Relaxed structures: P63/mmc Sr(0001) on F-43m BP(111)B

7 cells of Sr(0001) on 12 of BP(111)B, with [1-540] along [1-21]; the film is strained by −2.0% and −2.0% in the plane and +0.3% along its normal. The learned potential PET-MAD placed the film on the substrate, for up to three pairs of terminations. DFT then relaxed up to 6 Å on each side of the interface, with the rest of the substrate held and the rest of the film rigid, and the same atoms of each slab alone.

The interface (B108P108Sr28), relaxed in r2SCAN+rVV10:
244
Lattice="0 11.0887 0 -9.6031 -5.5444 0 0 0 50.4" pbc="T T F"
P -8.001 -0.914 7.261
P -1.599 -0.914 7.261
P -4.8 4.63 7.261
B -9.435 -1.734 8.634
B -6.562 -1.749 8.634
B -3.033 -1.734 8.634
B -7.992 0.74 8.632
B -1.59 0.74 8.632
B -6.234 3.81 8.634
B -3.361 3.795 8.634
B -4.791 6.285 8.632
B -0.16 9.34 8.634
B -7.995 -4.602 8.912
B -4.794 0.942 8.912
B -1.593 6.486 8.912
P -6.379 -3.681 9.116
P -4.798 -0.927 9.11
P -9.58 1.863 9.116
P -6.408 1.873 9.118
P -3.178 1.863 9.116
P -0.006 1.873 9.118
P -7.999 4.618 9.11
P -1.597 4.618 9.11
P -3.207 7.417 9.118
P -7.994 -0.921 9.631
P -4.793 4.624 9.631
P -1.592 10.168 9.631
B -6.397 -3.678 11.219
B -4.795 -0.932 11.206
B -6.409 1.842 11.221
B -0.007 1.842 11.221
B -9.598 1.867 11.219
B -3.196 1.867 11.219
B -7.997 4.613 11.206
B -1.595 4.613 11.206
B -3.208 7.386 11.221
B -8.012 -0.921 11.488
B -1.61 -0.921 11.488
B -4.811 4.623 11.488
P -8.007 -2.787 11.93
P -4.799 -2.77 11.881
P -6.376 -0.005 11.924
P -3.226 0.03 11.923
P -8 2.775 11.881
P -4.806 2.757 11.93
P -1.598 2.775 11.881
P -9.577 5.539 11.924
P -3.175 5.539 11.924
P -6.427 5.574 11.923
P -0.025 5.574 11.923
P -1.605 8.302 11.93
B -8.003 -2.772 13.88
B -4.802 -2.772 13.88
B -6.402 0 13.88
B -3.201 0 13.88
B 0 0 13.88
B -8.003 2.772 13.88
B -4.802 2.772 13.88
B -1.601 2.772 13.88
B -6.402 5.544 13.88
B -3.201 5.544 13.88
B 0 5.544 13.88
B -1.601 8.316 13.88
P -8.003 -4.62 14.534
P -6.402 -1.848 14.534
P -3.201 -1.848 14.534
P -8.003 0.924 14.534
P -4.802 0.924 14.534
P -1.601 0.924 14.534
P -6.402 3.696 14.534
P -3.201 3.696 14.534
P 0 3.696 14.534
P -4.802 6.468 14.534
P -1.601 6.468 14.534
P 0 9.241 14.534
B -8.003 -4.62 16.494
B -6.402 -1.848 16.494
B -3.201 -1.848 16.494
B -8.003 0.924 16.494
B -4.802 0.924 16.494
B -1.601 0.924 16.494
B -6.402 3.696 16.494
B -3.201 3.696 16.494
B 0 3.696 16.494
B -4.802 6.468 16.494
B -1.601 6.468 16.494
B 0 9.241 16.494
P -6.402 -3.696 17.147
P -8.003 -0.924 17.147
P -4.802 -0.924 17.147
P -1.601 -0.924 17.147
P -6.402 1.848 17.147
P -3.201 1.848 17.147
P 0 1.848 17.147
P -8.003 4.62 17.147
P -4.802 4.62 17.147
P -1.601 4.62 17.147
P -3.201 7.393 17.147
P 0 7.392 17.147
B -6.402 -3.696 19.108
B -8.003 -0.924 19.108
B -4.802 -0.924 19.108
B -1.601 -0.924 19.108
B -6.402 1.848 19.108
B -3.201 1.848 19.108
B 0 1.848 19.108
B -8.003 4.62 19.108
B -4.802 4.62 19.108
B -1.601 4.62 19.108
B -3.201 7.393 19.108
B 0 7.392 19.108
P -8.003 -2.772 19.761
P -4.802 -2.772 19.761
P -6.402 0 19.761
P -3.201 0 19.761
P 0 0 19.761
P -8.003 2.772 19.761
P -4.802 2.772 19.761
P -1.601 2.772 19.761
P -6.402 5.544 19.761
P -3.201 5.544 19.761
P 0 5.544 19.761
P -1.601 8.316 19.761
B -8.003 -2.772 21.721
B -4.802 -2.772 21.721
B -6.402 0 21.721
B -3.201 0 21.721
B 0 0 21.721
B -8.003 2.772 21.721
B -4.802 2.772 21.721
B -1.601 2.772 21.721
B -6.402 5.544 21.721
B -3.201 5.544 21.721
B 0 5.544 21.721
B -1.601 8.316 21.721
P -8.003 -4.62 22.375
P -6.402 -1.848 22.375
P -3.201 -1.848 22.375
P -8.003 0.924 22.375
P -4.802 0.924 22.375
P -1.601 0.924 22.375
P -6.402 3.696 22.375
P -3.201 3.696 22.375
P 0 3.696 22.375
P -4.802 6.468 22.375
P -1.601 6.468 22.375
P 0 9.241 22.375
B -8.003 -4.62 24.335
B -6.402 -1.848 24.335
B -3.201 -1.848 24.335
B -8.003 0.924 24.335
B -4.802 0.924 24.335
B -1.601 0.924 24.335
B -6.402 3.696 24.335
B -3.201 3.696 24.335
B 0 3.696 24.335
B -4.802 6.468 24.335
B -1.601 6.468 24.335
B 0 9.241 24.335
P -6.402 -3.696 24.988
P -8.003 -0.924 24.988
P -4.802 -0.924 24.988
P -1.601 -0.924 24.988
P -6.402 1.848 24.988
P -3.201 1.848 24.988
P 0 1.848 24.988
P -8.003 4.62 24.988
P -4.802 4.62 24.988
P -1.601 4.62 24.988
P -3.201 7.393 24.988
P 0 7.392 24.988
B -6.403 -3.695 26.846
B -9.602 1.847 26.846
B -3.204 1.847 26.847
B -7.998 -0.921 27.001
B -4.809 -0.921 27.001
B -1.596 -0.922 26.998
B -6.403 1.84 27.001
B -0.002 1.843 26.998
B -8.008 4.624 26.997
B -4.798 4.624 26.998
B -1.607 4.623 26.998
B -3.201 7.387 26.999
P -7.962 -2.796 27.605
P -4.845 -2.797 27.607
P -3.203 0.047 27.605
P -8.045 2.748 27.605
P -4.761 2.748 27.606
P -1.646 2.747 27.61
P -6.403 5.595 27.61
P -0.001 5.592 27.606
P -1.557 8.291 27.611
P -6.403 -0.001 27.674
P -0.001 0 27.658
P -3.202 5.545 27.66
B -7.346 -3.155 29.444
B -5.466 -3.157 29.445
B -3.202 0.761 29.444
B -8.667 2.393 29.443
B -4.143 2.391 29.445
B -2.273 2.383 29.448
B -6.406 6.317 29.448
B -0.003 6.306 29.446
B -0.932 7.929 29.448
B -6.405 -0.001 29.639
B -0.002 0 29.608
B -3.204 5.544 29.609
P -8.082 -4.65 30.498
P -6.408 -1.783 30.525
P -7.947 0.893 30.526
P -4.861 0.889 30.525
P -1.54 0.87 30.498
P -9.59 3.778 30.495
P -3.214 3.777 30.497
P -4.73 6.436 30.498
P -1.667 6.417 30.497
Sr -9.577 -1.835 31.039
Sr -3.231 -1.833 31.027
Sr -6.406 3.666 31.034
Sr -3.008 1.948 32.99
Sr -6.415 7.166 32.996
Sr -0.196 7.52 32.992
Sr -6.412 0.001 33.183
Sr -0.006 0 35.791
Sr -1.19 4.107 36.011
Sr -5.463 4.514 36.029
Sr -2.972 8 36.014
Sr -6.931 -2.398 36.614
Sr -4.085 0.739 36.602
Sr -8.222 1.642 36.608
Sr -9.156 -3.157 39.878
Sr -2.297 -0.781 39.878
Sr -6.412 0.011 39.878
Sr -3.669 3.179 39.878
Sr -7.784 3.971 39.878
Sr -0.925 6.347 39.878
Sr -5.04 7.139 39.878
Sr -6.868 -2.367 43.343
Sr -0.009 0.009 43.343
Sr -4.125 0.801 43.343
Sr -8.24 1.593 43.343
Sr -1.381 3.97 43.343
Sr -5.496 4.762 43.343
Sr -2.753 7.93 43.343

The strained slab of P63/mmc Sr(0001) alone (Sr28), relaxed in r2SCAN+rVV10:
28
Lattice="0 11.0887 0 -9.6031 -5.5444 0 0 0 24" pbc="T T F"
Sr -9.158 -3.166 6.773
Sr -2.298 -0.79 6.773
Sr -6.414 0.002 6.773
Sr -3.67 3.17 6.773
Sr -7.786 3.963 6.773
Sr -0.926 6.339 6.773
Sr -5.042 7.131 6.773
Sr -6.876 -2.384 10.236
Sr -0.016 -0.008 10.236
Sr -4.132 0.784 10.236
Sr -8.248 1.576 10.236
Sr -1.388 3.952 10.236
Sr -5.504 4.744 10.236
Sr -2.76 7.913 10.236
Sr -9.157 -3.169 13.763
Sr -2.298 -0.793 13.763
Sr -6.413 -0.001 13.763
Sr -3.67 3.167 13.763
Sr -7.785 3.959 13.763
Sr -0.926 6.335 13.763
Sr -5.041 7.127 13.763
Sr -6.869 -2.379 17.227
Sr -0.01 -0.002 17.227
Sr -4.125 0.79 17.227
Sr -8.241 1.582 17.227
Sr -1.382 3.958 17.227
Sr -5.497 4.75 17.227
Sr -2.754 7.918 17.227

The interface (B108P108Sr28), relaxed in r2SCAN+rVV10:
244
Lattice="0 11.0887 0 -9.6031 -5.5444 0 0 0 48" pbc="T T F"
B -8.05 -2.79 6.858
B -6.401 0.061 6.859
B 0.001 0.061 6.859
B -7.957 2.751 6.858
B -4.849 2.755 6.858
B -1.555 2.751 6.858
B -3.2 5.605 6.859
B -4.756 8.295 6.858
B -1.648 8.299 6.858
P -3.202 -1.766 7.034
P -8.069 0.891 7.038
P -4.736 0.895 7.037
P -1.667 0.891 7.038
P -6.403 3.779 7.034
P -0.001 3.779 7.034
P -7.937 6.44 7.037
P -4.868 6.435 7.038
P -1.535 6.44 7.037
P -6.403 -1.842 7.089
P -3.201 3.703 7.089
P 0 9.247 7.089
B -9.599 -1.839 9.076
B -6.399 -1.846 9.13
B -3.197 -1.839 9.076
B -8.006 0.921 9.079
B -4.79 0.921 9.078
B -1.604 0.921 9.079
B -9.6 3.699 9.13
B -6.398 3.706 9.076
B -3.198 3.699 9.13
B -7.991 6.466 9.078
B -4.805 6.466 9.079
B -1.589 6.466 9.078
P -9.599 -3.695 9.722
P -8.005 -0.919 9.738
P -4.793 -0.92 9.737
P -1.603 -0.919 9.738
P -9.6 1.844 9.738
P -6.398 1.849 9.722
P -3.198 1.844 9.738
P -7.994 4.624 9.737
P -4.804 4.625 9.738
P -1.592 4.624 9.737
P -6.399 7.388 9.738
P -3.197 7.394 9.722
B -6.402 -3.696 11.695
B -8.003 -0.924 11.695
B -4.802 -0.924 11.695
B -1.601 -0.924 11.695
B -6.402 1.848 11.695
B -3.201 1.848 11.695
B 0 1.848 11.695
B -8.003 4.62 11.695
B -4.802 4.62 11.695
B -1.601 4.62 11.695
B -3.201 7.393 11.695
B 0 7.393 11.695
P -8.003 -2.772 12.349
P -4.802 -2.772 12.349
P -6.402 0 12.349
P -3.201 0 12.349
P 0 0 12.349
P -8.003 2.772 12.349
P -4.802 2.772 12.349
P -1.601 2.772 12.349
P -6.402 5.544 12.349
P -3.201 5.544 12.349
P 0 5.544 12.349
P -1.601 8.316 12.349
B -8.003 -2.772 14.309
B -4.802 -2.772 14.309
B -6.402 0 14.309
B -3.201 0 14.309
B 0 0 14.309
B -8.003 2.772 14.309
B -4.802 2.772 14.309
B -1.601 2.772 14.309
B -6.402 5.544 14.309
B -3.201 5.544 14.309
B 0 5.544 14.309
B -1.601 8.316 14.309
P -8.003 -4.62 14.962
P -6.402 -1.848 14.962
P -3.201 -1.848 14.962
P -8.003 0.924 14.962
P -4.802 0.924 14.962
P -1.601 0.924 14.962
P -6.402 3.696 14.962
P -3.201 3.696 14.962
P 0 3.696 14.962
P -4.802 6.468 14.962
P -1.601 6.468 14.962
P 0 9.241 14.962
B -8.003 -4.62 16.922
B -6.402 -1.848 16.922
B -3.201 -1.848 16.922
B -8.003 0.924 16.922
B -4.802 0.924 16.922
B -1.601 0.924 16.922
B -6.402 3.696 16.922
B -3.201 3.696 16.922
B 0 3.696 16.922
B -4.802 6.468 16.922
B -1.601 6.468 16.922
B 0 9.241 16.922
P -6.402 -3.696 17.576
P -8.003 -0.924 17.576
P -4.802 -0.924 17.576
P -1.601 -0.924 17.576
P -6.402 1.848 17.576
P -3.201 1.848 17.576
P 0 1.848 17.576
P -8.003 4.62 17.576
P -4.802 4.62 17.576
P -1.601 4.62 17.576
P -3.201 7.393 17.576
P 0 7.392 17.576
B -6.402 -3.696 19.536
B -8.003 -0.924 19.536
B -4.802 -0.924 19.536
B -1.601 -0.924 19.536
B -6.402 1.848 19.536
B -3.201 1.848 19.536
B 0 1.848 19.536
B -8.003 4.62 19.536
B -4.802 4.62 19.536
B -1.601 4.62 19.536
B -3.201 7.393 19.536
B 0 7.392 19.536
P -8.003 -2.772 20.189
P -4.802 -2.772 20.189
P -6.402 0 20.189
P -3.201 0 20.189
P 0 0 20.189
P -8.003 2.772 20.189
P -4.802 2.772 20.189
P -1.601 2.772 20.189
P -6.402 5.544 20.189
P -3.201 5.544 20.189
P 0 5.544 20.189
P -1.601 8.316 20.189
B -8.003 -2.772 22.15
B -4.802 -2.772 22.15
B -6.402 0 22.15
B -3.201 0 22.15
B 0 0 22.15
B -8.003 2.772 22.15
B -4.802 2.772 22.15
B -1.601 2.772 22.15
B -6.402 5.544 22.15
B -3.201 5.544 22.15
B 0 5.544 22.15
B -1.601 8.316 22.15
P -8.003 -4.62 22.803
P -6.402 -1.848 22.803
P -3.201 -1.848 22.803
P -8.003 0.924 22.803
P -4.802 0.924 22.803
P -1.601 0.924 22.803
P -6.402 3.696 22.803
P -3.201 3.696 22.803
P 0 3.696 22.803
P -4.802 6.468 22.803
P -1.601 6.468 22.803
P 0 9.241 22.803
B -8.029 0.916 24.747
B -4.792 0.911 24.732
B -6.402 3.722 24.737
B -8.002 -4.613 24.773
B -6.408 -1.855 24.764
B -1.588 0.917 24.779
B -3.195 3.694 24.761
B -0.008 3.691 24.763
B -4.8 6.479 24.791
B -1.605 6.464 24.786
B -3.193 9.231 24.786
B 0 9.245 24.782
P -6.411 1.856 25.26
P -9.591 -3.687 25.448
P -8.014 -0.936 25.408
P -4.806 -0.93 25.404
P -3.201 1.838 25.389
P -7.998 4.631 25.433
P -4.793 4.62 25.404
P -1.598 4.612 25.446
P -0.012 7.401 25.442
P -6.414 -3.692 25.455
P -3.19 7.387 25.484
P -1.601 10.158 25.464
B -6.42 1.865 27.121
B -3.214 1.792 27.333
B -9.599 -3.691 27.427
B -6.403 -3.68 27.439
B -8.05 -0.911 27.37
B -4.799 -0.918 27.359
B -1.603 -0.922 27.447
B -4.798 4.614 27.36
B -1.599 4.588 27.417
B -7.955 4.655 27.414
B -0.002 7.377 27.425
B -3.202 7.379 27.485
P -6.444 0.06 27.856
P -4.83 2.719 27.883
P -7.948 2.776 27.976
P -4.826 -2.742 28.108
P -9.599 0.006 28.096
P -3.253 0.001 28.076
P -1.652 2.701 28.082
P -6.327 5.541 28.091
P -3.196 5.462 28.142
P -9.583 5.555 28.107
P -7.999 -2.721 28.201
P -1.579 8.331 28.227
B -6.355 1.801 28.962
B -7.93 -2.457 30.226
B -1.475 8.452 30.2
Sr -5.485 -0.76 30.413
Sr -0.967 4.157 30.483
Sr -7.805 5.879 30.545
Sr -1.738 0.097 30.572
Sr -8.674 1.659 30.638
Sr -3.756 7.109 30.597
Sr -4.766 3.39 30.695
Sr -7.888 -2.337 33.084
Sr -1.142 6.378 34.117
Sr -3.787 -1.518 34.213
Sr -6.495 1.584 34.197
Sr -2.398 2.429 34.22
Sr -9.25 4.725 34.257
Sr -5.24 5.58 34.287
Sr -6.077 -0.757 37.723
Sr -1.962 0.035 37.723
Sr -8.821 2.412 37.723
Sr -4.706 3.204 37.723
Sr -0.59 3.996 37.723
Sr -7.449 6.372 37.723
Sr -3.334 7.164 37.723
Sr -7.906 -2.343 41.188
Sr -3.791 -1.551 41.188
Sr -6.534 1.618 41.188
Sr -2.419 2.41 41.188
Sr -9.278 4.786 41.188
Sr -5.162 5.578 41.188
Sr -1.047 6.37 41.188
